Relaxed point defects in InSe2H (Pna21)

Each is one defect in a periodic cell, named by the atoms that it adds and removes. Nearby atoms may have rearranged, and its site needn't be the most stable one. Unless it was free, the lattice is the bulk crystal's, which may come from another functional.

In in place of one Se atom (H12In13Se23, charge +1), loosely relaxed in r2SCAN:
48
Lattice="-6.9875 0 6.8686 0 -8.4328 6.8686 6.9875 8.4328 6.8686" pbc="T T T"
H 1.88 2.213 2.743
In 1.835 0.686 3.558
In -0.217 -1.205 3.711
H -3.29 -0.182 3.906
Se -0.587 3.014 5.831
Se -0.712 -4.767 5.873
Se 2.658 5.255 6.03
H 1.492 -3.73 6.14
H -2.135 -0.442 6.087
Se 2.789 0.838 6.116
Se -4.256 0.893 6.208
Se -0.927 -1.26 6.395
In 3.958 3.082 6.813
In 0.354 0.991 7.049
Se 3.95 -1.02 9.31
Se 0.586 5.082 9.277
Se -6.543 -3.399 9.374
Se 0.417 -3.186 9.374
H -1.387 3.929 9.412
Se -2.814 -5.369 9.507
H -1.494 -4.647 9.503
Se -3.086 -0.95 9.458
Se 4.097 3.081 9.509
Se -2.687 3.172 9.474
H 5.462 3.702 9.501
H 1.965 0.356 9.602
Se 0.672 1.123 9.683
Se 4.238 7.445 9.653
In -4.165 -3.199 10.212
In 2.841 -3.125 10.193
In -0.644 -1.108 10.405
In 2.856 5.282 10.372
In -6.578 -6.937 12.158
H 4.877 -0.342 12.718
Se -0.684 3.195 12.743
Se 2.819 1.012 12.792
H 1.35 -3.918 12.889
Se -4.129 -3.125 12.919
H 1.328 4.668 12.991
Se 2.658 5.351 13.032
Se -0.697 -1.121 13.078
H -2.047 -0.499 13.073
In -2.97 -5.418 13.649
In 3.982 3.069 13.681
In 0.493 1.224 13.852
Se 0.854 0.821 16.444
In -0.637 -1.272 16.979
Se -0.712 -0.865 19.676

In in place of one Se atom (H12In13Se23, charge -1), loosely relaxed in r2SCAN:
48
Lattice="-6.9875 0 6.8686 0 -8.4328 6.8686 6.9875 8.4328 6.8686" pbc="T T T"
Se 0.912 1.013 2.695
In -0.667 -0.911 3.405
Se -4.018 1.089 5.882
Se 3.013 1.131 5.898
Se -0.701 -0.924 6.131
Se 2.985 5.41 6.099
H 1.495 -3.801 6.189
H -2.031 -0.211 6.183
Se -0.495 -5.068 6.349
H 1.645 4.806 6.346
In 0.667 1.273 6.866
In 4.169 3.176 6.891
Se -3.004 -1.197 9.293
Se 0.521 5.26 9.345
Se 3.826 -1.219 9.399
Se -2.483 2.978 9.45
H -1.253 3.855 9.44
Se 3.924 7.569 9.398
Se -3.398 -5.51 9.513
Se -6.734 -3.16 9.48
H 2.03 0.494 9.47
Se 0.718 1.225 9.501
H -1.691 -4.844 9.615
H -4.114 -0.225 9.618
Se 4.159 3.153 9.588
H 5.484 3.895 9.644
In 0.125 -4.516 9.823
In 2.739 -3.436 10.21
In -4.328 -3.213 10.249
In -0.31 -1.407 10.263
In 2.886 5.419 10.261
Se 2.959 1.017 12.74
Se -0.435 -5.013 12.79
Se -0.456 3.296 12.828
Se 2.799 5.363 12.948
Se -0.708 7.395 12.931
Se -4.186 -3.064 12.969
H 4.976 -0.29 12.975
H -2.031 -0.222 12.956
H 1.473 4.645 12.96
Se -0.764 -1.011 13.085
In -2.839 -5.294 13.689
In 0.606 1.15 13.722
In -6.348 -7.313 13.839
In 3.995 3.092 13.793
Se 0.553 1.151 16.435
H 1.851 0.403 16.507
In -0.754 -1.118 17.058

In in place of one Se atom (H12In13Se23, charge -3), loosely relaxed in r2SCAN:
48
Lattice="-6.9875 0 6.8686 0 -8.4328 6.8686 6.9875 8.4328 6.8686" pbc="T T T"
Se 0.639 0.885 2.875
In -0.74 -1.296 3.619
Se -0.543 -5.356 5.968
Se 3.09 1.196 6.042
Se -1.04 -2.016 6.118
Se -3.866 1.038 6.078
H 1.316 -4.034 6.156
In 0.322 1.059 6.193
Se 3.222 5.521 6.222
H -2.044 -0.93 6.288
H 1.836 5.018 6.403
In 4.234 3.209 6.968
H -0.103 -4.881 8.885
Se -6.638 -3.265 9.277
H 1.7 0.343 9.261
Se 0.363 0.988 9.294
Se 0.595 5.269 9.325
Se 3.946 -1.106 9.429
Se -2.495 3.113 9.357
H -1.216 3.902 9.408
Se -3.301 -0.968 9.507
Se 3.946 7.507 9.454
Se -3.072 -5.391 9.639
Se 4.251 3.158 9.661
H 5.583 3.916 9.681
H -4.974 0.097 9.784
In 0.091 -3.773 10.209
In -4.264 -3.214 10.243
In 2.863 -3.293 10.336
In -0.821 -1.171 10.302
In 2.911 5.375 10.379
Se -0.382 -4.534 12.77
Se 3.027 1.084 12.803
Se -0.416 3.355 12.812
H 5.098 -0.331 12.944
Se -0.601 7.338 12.919
Se -4.436 -3.137 12.985
Se -0.918 -0.823 13.049
H -2.213 0.104 13.027
Se 2.73 5.328 13.036
H 1.391 4.621 13.062
In -2.771 -5.156 13.545
In 0.637 1.187 13.648
In -6.267 -7.321 13.902
In 4.093 3.139 13.946
Se 0.651 1.157 16.396
H 1.983 0.469 16.454
In -0.637 -1.094 17.061

In in place of one Se atom (H12In13Se23, charge +2, atomic moments summing to 0.6 μB), loosely relaxed in r2SCAN:
48
Lattice="-6.9875 0 6.8686 0 -8.4328 6.8686 6.9875 8.4328 6.8686" pbc="T T T"
H 1.852 2.161 2.679
In 1.848 0.645 3.509
In -0.264 -1.165 3.797
H -3.272 -0.216 3.928
Se -0.56 -4.736 5.835
Se -0.569 2.999 5.78
Se 2.616 5.26 6.009
H -2.161 -0.414 6.132
Se 2.796 0.803 6.065
H 1.638 -3.633 6.233
Se -4.219 0.891 6.269
Se -0.946 -1.231 6.43
In 3.903 3.073 6.749
In 0.385 1.014 7.041
Se 0.503 5.102 9.223
Se 0.402 -3.215 9.343
Se 3.882 -1.001 9.294
Se -2.758 -5.374 9.404
Se -3.133 -1.029 9.414
H 5.296 3.593 9.421
H -1.443 -4.627 9.453
Se 3.92 3.04 9.465
Se -2.678 3.154 9.524
H -1.371 3.913 9.5
H 1.937 0.37 9.624
Se 4.231 7.433 9.648
Se 0.632 1.126 9.675
Se -6.622 -3.64 9.954
In 2.83 -3.134 10.183
In -4.071 -3.265 10.326
In 2.768 5.305 10.302
In -0.659 -1.125 10.358
In -6.48 -6.984 12.089
H 4.894 -0.286 12.723
Se 2.852 1.064 12.747
H 1.306 -3.913 12.856
Se -0.679 3.308 12.859
Se -3.963 -3.096 12.994
Se -0.664 -1.079 13.035
H -2.021 -0.47 13.038
H 1.335 4.691 12.993
Se 2.652 5.41 12.985
In 3.991 3.155 13.569
In -2.9 -5.436 13.707
In 0.515 1.267 13.801
Se 0.872 0.787 16.403
In -0.704 -1.25 16.944
Se -0.707 -0.845 19.646

In in place of one Se atom (H12In13Se23, charge -2, atomic moments summing to 0.6 μB), loosely relaxed in r2SCAN:
48
Lattice="-6.9875 0 6.8686 0 -8.4328 6.8686 6.9875 8.4328 6.8686" pbc="T T T"
Se 0.729 1.019 2.701
In -0.68 -1.129 3.434
Se -0.628 -5.249 5.882
Se -3.994 1.069 5.943
Se 2.845 1.103 6.022
H 1.346 -3.925 6.078
Se -0.758 -1.216 6.089
H -2.058 -0.477 6.12
Se 3.155 5.429 6.209
H 1.761 4.946 6.37
In 4.117 3.089 6.942
In 0.403 1.265 7.001
H -0.139 -4.815 8.653
Se -6.628 -3.225 9.33
Se -2.497 2.992 9.327
Se 3.934 -1.214 9.422
H -1.24 3.807 9.386
Se 0.581 5.214 9.355
Se 3.934 7.508 9.422
Se -3.2 -0.908 9.457
Se -3.094 -5.361 9.63
H -4.939 0.19 9.58
Se 4.222 3.103 9.637
H 5.536 3.863 9.616
H 1.944 0.174 9.724
Se 0.656 0.932 9.821
In 0.08 -3.891 10.097
In -4.216 -3.133 10.194
In 2.844 -3.412 10.319
In 2.926 5.353 10.326
In -0.793 -1.282 10.361
Se -0.437 -4.801 12.616
Se 2.998 1.035 12.844
Se -0.512 3.259 12.845
H 5.022 -0.35 12.95
Se -0.642 7.374 12.939
Se -4.382 -3.089 12.955
H 1.472 4.62 13.012
Se 2.791 5.34 13.002
Se -0.902 -0.996 13.133
H -2.159 -0.165 13.107
In -2.831 -5.201 13.533
In 0.601 1.123 13.679
In -6.368 -7.235 13.755
In 4.063 3.105 13.946
Se 0.606 1.127 16.409
H 1.949 0.466 16.465
In -0.654 -1.141 17.077
